Relaxed point defects in SiSe2 (P21/c)

Each is one defect in a periodic cell, named by the atoms that it adds and removes. Nearby atoms may have rearranged, and its site needn't be the most stable one. Unless it was free, the lattice is the bulk crystal's, which may come from another functional.

Cr in place of one Si atom (CrSe48Si23, charge +2, atomic moments summing to 1.7 μB), relaxed in r2SCAN+rVV10:
72
Lattice="-7.3526 0 6.131 4.2006 0 12.1188 0 16.9841 0" pbc="T T T"
Se -0.317 3.029 1.521
Se -0.232 7.644 1.513
Se -0.336 16.176 1.544
Se -0.251 11.559 1.577
Si -1.165 9.585 2.29
Si 0.115 7.37 3.755
Si -2.972 13.674 3.916
Se -3.93 3.235 4.461
Se -0.79 5.402 4.506
Se -0.83 9.3 4.533
Se -0.774 0.845 4.597
Se -4.032 7.147 4.564
Se -0.813 13.943 4.619
Se -3.879 15.663 4.613
Se -3.908 11.744 4.698
Si -4.919 5.144 5.226
Si 1.374 5.145 5.193
Si -1.733 15.904 5.361
Si -0.435 1.105 6.842
Cr -6.726 1.095 6.876
Si -3.488 11.804 6.947
Se 1.836 5.209 7.43
Se 1.735 1.3 7.533
Se -4.544 5.181 7.49
Se -4.565 1.272 7.578
Se -1.296 3.096 7.571
Se -1.285 7.638 7.625
Se 1.925 9.848 7.637
Se -1.321 11.55 7.64
Se -1.433 16.18 7.608
Se -4.381 9.825 7.692
Se -4.416 13.734 7.742
Se 1.909 13.786 7.705
Si 0.879 3.301 8.242
Si -5.47 3.277 8.309
Si -2.218 9.582 8.392
Si -0.924 7.379 9.869
Si -4.023 13.68 9.999
Si 2.323 13.729 9.956
Se 1.299 3.231 10.493
Se -5.064 3.185 10.55
Se -1.808 5.407 10.626
Se -5.073 7.114 10.582
Se 1.245 7.142 10.556
Se -1.866 9.318 10.634
Se -1.807 0.854 10.657
Se 1.384 11.809 10.736
Se -1.868 13.931 10.714
Se -4.922 15.691 10.657
Se 1.436 15.736 10.666
Se -4.976 11.773 10.81
Si 0.366 5.157 11.293
Si -2.773 15.913 11.412
Si 3.58 15.926 11.38
Si -1.478 1.091 12.903
Si 1.792 11.833 12.99
Si -4.532 11.839 13.055
Se 0.794 5.204 13.544
Se 0.687 1.286 13.615
Se -2.345 3.065 13.679
Se -2.311 7.675 13.711
Se 0.883 9.844 13.682
Se -2.454 16.162 13.664
Se -2.371 11.579 13.762
Se 0.847 13.756 13.779
Si -0.166 3.286 14.329
Si -3.27 9.601 14.488
Si -1.987 7.389 15.953
Se -2.877 5.388 16.643
Se -2.778 0.887 16.74
Se -2.947 9.311 16.733
Se -2.854 13.972 16.8

Cr in place of one Si atom (CrSe48Si23, atomic moments summing to 1.9 μB), relaxed in r2SCAN+rVV10:
72
Lattice="-7.3526 0 6.131 4.2006 0 12.1188 0 16.9841 0" pbc="T T T"
Se -0.269 3.103 1.48
Se -0.214 7.653 1.547
Se -0.317 16.117 1.521
Se -0.284 11.566 1.574
Si -1.172 9.584 2.303
Si 0.117 7.4 3.792
Si -2.976 13.675 3.914
Se -3.941 3.26 4.461
Se -0.78 5.427 4.535
Se -0.842 9.331 4.548
Se -0.741 0.841 4.587
Se -4.021 7.171 4.551
Se -0.812 13.929 4.604
Se -3.864 15.666 4.613
Se -3.91 11.748 4.705
Si -4.897 5.175 5.249
Si 1.388 5.172 5.206
Si -1.711 15.902 5.344
Si -0.417 1.098 6.832
Cr -6.706 1.094 6.86
Si -3.494 11.802 6.957
Se 1.745 1.308 7.55
Se -4.48 5.209 7.496
Se 1.839 5.221 7.452
Se -4.517 1.299 7.623
Se -1.29 3.08 7.572
Se -1.256 7.658 7.626
Se 1.922 9.813 7.607
Se -1.394 16.16 7.591
Se -4.377 9.81 7.659
Se -1.334 11.565 7.659
Se -4.439 13.724 7.745
Se 1.869 13.735 7.713
Si 0.879 3.309 8.247
Si -5.447 3.286 8.28
Si -2.221 9.583 8.388
Si -0.927 7.396 9.87
Si -4.024 13.674 9.996
Si 2.295 13.694 9.965
Se -5.04 3.239 10.54
Se 1.302 3.255 10.498
Se -1.814 5.414 10.6
Se -5.076 7.163 10.638
Se 1.231 7.168 10.592
Se -1.893 9.321 10.633
Se -1.801 0.846 10.663
Se 1.349 11.764 10.737
Se -1.86 13.921 10.686
Se -4.91 15.669 10.685
Se 1.403 15.684 10.668
Se -4.969 11.755 10.793
Si 0.351 5.174 11.288
Si -2.756 15.898 11.417
Si 3.568 15.918 11.387
Si -1.468 1.089 12.91
Si -4.549 11.809 13.045
Si 1.758 11.806 12.991
Se 0.768 5.219 13.539
Se 0.692 1.308 13.622
Se -2.348 3.066 13.663
Se -2.312 7.657 13.703
Se 0.874 9.813 13.686
Se -2.388 11.568 13.744
Se -2.436 16.149 13.664
Se 0.803 13.721 13.785
Si -0.177 3.3 14.335
Si -3.275 9.583 14.467
Si -1.979 7.396 15.947
Se -2.858 0.856 16.696
Se -2.859 5.41 16.673
Se -2.946 9.319 16.712
Se -2.888 13.938 16.777

Cr in place of one Si atom (CrSe48Si23, charge -2, atomic moments summing to 3.3 μB), relaxed in r2SCAN+rVV10:
72
Lattice="-7.3526 0 6.131 4.2006 0 12.1188 0 16.9841 0" pbc="T T T"
Se -0.27 3.06 1.1
Se -0.503 16.198 1.449
Se -0.135 7.656 1.543
Se -0.307 11.533 1.57
Si -1.158 9.532 2.323
Si 0.207 7.337 3.797
Si -2.954 13.697 3.911
Se -4.017 7.208 4.444
Se -4.034 3.325 4.549
Se -0.632 5.345 4.486
Se -0.712 0.868 4.594
Se -0.81 9.265 4.555
Se -0.79 13.944 4.587
Se -3.844 15.668 4.632
Se -3.882 11.766 4.71
Si 1.553 5.088 5.234
Si -1.681 15.927 5.34
Si -4.941 5.288 5.376
Si -6.676 1.099 6.813
Si -0.417 1.12 6.852
Si -3.492 11.807 6.964
Se 1.729 5.299 7.541
Se -4.625 5.523 7.548
Se -4.615 0.964 7.61
Se 1.716 1.347 7.611
Se -1.35 3.064 7.603
Se -1.181 7.672 7.61
Se -4.345 9.79 7.632
Se 1.917 9.814 7.585
Se -1.324 11.576 7.64
Se -1.328 16.136 7.581
Se -4.441 13.732 7.742
Se 1.848 13.696 7.699
Cr -5.376 3.276 8.308
Si 0.825 3.353 8.276
Si -2.186 9.573 8.358
Si -0.88 7.399 9.863
Si 2.241 13.629 9.96
Si -4.031 13.693 9.995
Se 1.273 3.271 10.522
Se -1.797 5.432 10.564
Se 1.25 7.181 10.649
Se -1.867 9.33 10.601
Se 1.348 15.621 10.596
Se -1.778 0.85 10.691
Se -4.715 3.289 10.723
Se -5.021 7.187 10.715
Se -1.867 13.931 10.68
Se -4.916 15.663 10.719
Se 1.282 11.714 10.767
Se -4.97 11.756 10.758
Si 0.344 5.18 11.334
Si -2.754 15.915 11.429
Si 3.514 15.879 11.354
Si -1.489 1.134 12.952
Si -4.558 11.797 13.009
Si 1.727 11.765 13.016
Se 0.716 5.264 13.586
Se -2.331 7.668 13.62
Se 0.652 1.363 13.694
Se -2.389 3.107 13.674
Se 0.869 9.771 13.735
Se -2.386 11.563 13.665
Se -2.456 16.159 13.67
Se 0.788 13.699 13.783
Si -0.233 3.349 14.424
Si -3.267 9.582 14.411
Si -1.959 7.397 15.868
Se -2.786 0.69 16.64
Se -2.881 5.475 16.63
Se -2.926 9.339 16.641
Se -2.972 13.839 16.811

Cr in place of one Si atom (CrSe48Si23, charge -1, atomic moments summing to 2.6 μB), relaxed in r2SCAN+rVV10:
72
Lattice="-7.3526 0 6.131 4.2006 0 12.1188 0 16.9841 0" pbc="T T T"
Se -0.359 16.045 1.443
Se -0.157 3.263 1.52
Se -0.218 7.647 1.574
Se -0.304 11.559 1.56
Si -1.179 9.582 2.311
Si 0.107 7.41 3.825
Si -2.979 13.677 3.906
Se -3.955 3.265 4.471
Se -4.002 7.183 4.509
Se -0.727 0.839 4.57
Se -0.787 5.459 4.602
Se -0.849 9.354 4.558
Se -0.817 13.921 4.596
Se -3.869 15.662 4.611
Se -3.903 11.744 4.706
Si -4.86 5.198 5.288
Si 1.39 5.2 5.256
Si -1.708 15.905 5.327
Si -0.411 1.099 6.819
Cr -6.684 1.129 6.852
Si -3.501 11.796 6.956
Se 1.822 5.244 7.507
Se -4.389 5.305 7.507
Se 1.744 1.304 7.561
Se -1.275 3.079 7.579
Se -1.226 7.674 7.63
Se -4.372 9.793 7.648
Se 1.921 9.796 7.599
Se -1.38 16.154 7.572
Se -4.431 1.448 7.676
Se -1.341 11.565 7.667
Se -4.461 13.711 7.73
Se 1.839 13.693 7.688
Si 0.887 3.305 8.263
Si -5.381 3.371 8.304
Si -2.221 9.58 8.391
Si -0.921 7.396 9.876
Si 2.26 13.644 9.948
Si -4.029 13.673 9.979
Se 1.31 3.257 10.517
Se -5.001 3.32 10.586
Se -1.811 5.411 10.585
Se 1.226 7.174 10.619
Se -1.909 9.311 10.637
Se 1.34 15.594 10.649
Se -1.792 0.85 10.664
Se -5.089 7.196 10.669
Se 1.318 11.708 10.74
Se -1.864 13.911 10.656
Se -4.904 15.666 10.669
Se -4.964 11.745 10.773
Si 0.348 5.167 11.299
Si -2.746 15.896 11.398
Si 3.531 15.873 11.361
Si -1.464 1.082 12.917
Si -4.555 11.791 13.025
Si 1.729 11.789 12.987
Se 0.744 5.227 13.549
Se 0.695 1.312 13.633
Se -2.439 16.131 13.642
Se -2.353 3.06 13.658
Se -2.322 7.636 13.694
Se 0.863 9.792 13.706
Se -2.388 11.541 13.707
Se 0.774 13.7 13.781
Si -0.188 3.298 14.346
Si -3.275 9.567 14.452
Si -1.967 7.385 15.94
Se -2.942 0.754 16.633
Se -2.837 5.426 16.723
Se -2.937 9.316 16.695
Se -2.932 13.871 16.716

Cr in place of one Si atom (CrSe48Si23, charge +1, atomic moments summing to 1.1 μB), relaxed in r2SCAN+rVV10:
72
Lattice="-7.3526 0 6.131 4.2006 0 12.1188 0 16.9841 0" pbc="T T T"
Se -0.318 3.03 1.525
Se -0.219 7.644 1.513
Se -0.337 16.17 1.539
Se -0.253 11.567 1.587
Si -1.162 9.579 2.286
Si 0.115 7.375 3.754
Si -2.973 13.673 3.912
Se -3.929 3.242 4.463
Se -0.787 5.394 4.493
Se -0.839 9.297 4.53
Se -0.771 0.845 4.594
Se -4.04 7.151 4.583
Se -0.814 13.944 4.614
Se -3.877 15.663 4.609
Se -3.908 11.751 4.702
Si -4.925 5.15 5.225
Si 1.37 5.153 5.194
Si -1.732 15.903 5.355
Si -0.439 1.108 6.839
Cr -6.726 1.095 6.879
Si -3.483 11.796 6.956
Se 1.828 5.21 7.435
Se 1.729 1.302 7.537
Se -4.549 5.185 7.493
Se -4.565 1.274 7.584
Se -1.302 3.093 7.573
Se -1.267 7.637 7.625
Se 1.93 9.838 7.618
Se -1.321 11.554 7.645
Se -1.435 16.182 7.602
Se -4.373 9.814 7.664
Se -4.414 13.733 7.742
Se 1.902 13.78 7.7
Si 0.872 3.304 8.245
Si -5.47 3.282 8.313
Si -2.214 9.575 8.385
Si -0.926 7.385 9.869
Si 2.323 13.723 9.946
Si -4.018 13.677 9.995
Se 1.292 3.237 10.493
Se -5.064 3.191 10.552
Se -1.809 5.405 10.622
Se -5.078 7.121 10.605
Se 1.239 7.148 10.579
Se -1.876 9.318 10.63
Se -1.804 0.852 10.663
Se 1.389 11.809 10.74
Se -1.864 13.933 10.713
Se -4.918 15.686 10.66
Se 1.439 15.733 10.659
Se -4.964 11.772 10.811
Si 0.358 5.166 11.293
Si -2.769 15.909 11.417
Si 3.583 15.923 11.374
Si -1.479 1.092 12.908
Si 1.794 11.827 12.998
Si -4.53 11.829 13.061
Se 0.796 5.204 13.547
Se 0.684 1.288 13.622
Se -2.343 3.067 13.68
Se -2.301 7.675 13.711
Se 0.89 9.836 13.663
Se -2.457 16.164 13.669
Se -2.375 11.584 13.774
Se 0.84 13.752 13.777
Si -0.165 3.291 14.33
Si -3.27 9.596 14.486
Si -1.99 7.394 15.953
Se -2.877 5.383 16.635
Se -2.779 0.888 16.74
Se -2.952 9.311 16.731
Se -2.852 13.972 16.789
